Relaxed surfaces of MgBe2As2 (P-3m1)

Miller indices refer to the conventional cell with roughly a = 3.8 Å, c = 6.5 Å. A slab's termination, or an adsorbate's site, needn't be the most stable one. Unless it was free, the lattice is the bulk crystal's, which may come from another functional.

A (0001) slab (4 As, 4 Be and 2 Mg atoms), relaxed in r2SCAN:
10
Lattice="3.7789 0 0 -1.8895 3.2727 0 0 0 25.5479" pbc="T T F"
Be 1.889 1.091 7.557
As 0 2.182 7.691
Mg 0 0 9.56
As 1.889 1.091 11.263
Be 0 2.182 11.959
Be 1.889 1.091 13.589
As 0 2.182 14.285
Mg 0 0 15.988
As 1.889 1.091 17.857
Be 0 2.182 17.991

A (10-11) slab (10 As, 10 Be and 5 Mg atoms), relaxed in r2SCAN:
25
Lattice="3.7789 0 0 1.8895 7.202 0 0 0 27.6813" pbc="T T F"
Be 1.888 1.626 7.594
As 3.778 0.498 7.725
As 1.889 3.733 8.103
Mg 3.778 5.68 8.161
Be 3.779 2.618 8.896
Be 3.778 0.193 10.063
As 3.778 6.253 10.743
Mg 1.889 4.203 10.853
As 3.779 2.224 11.151
Be 1.89 1.106 11.806
Be 3.778 5.879 13.003
As 1.889 4.745 13.615
Mg 3.779 2.741 13.841
As 1.89 0.737 14.067
Be 1.89 6.804 14.678
Be 1.889 4.375 15.875
As 3.779 3.257 16.53
Mg 1.89 1.278 16.829
As 1.89 6.43 16.938
Be 3.78 5.288 17.618
Be 3.779 2.863 18.785
Mg 1.89 7.003 19.52
As 1.89 1.748 19.578
As 3.78 4.983 19.956
Be 1.891 3.856 20.087
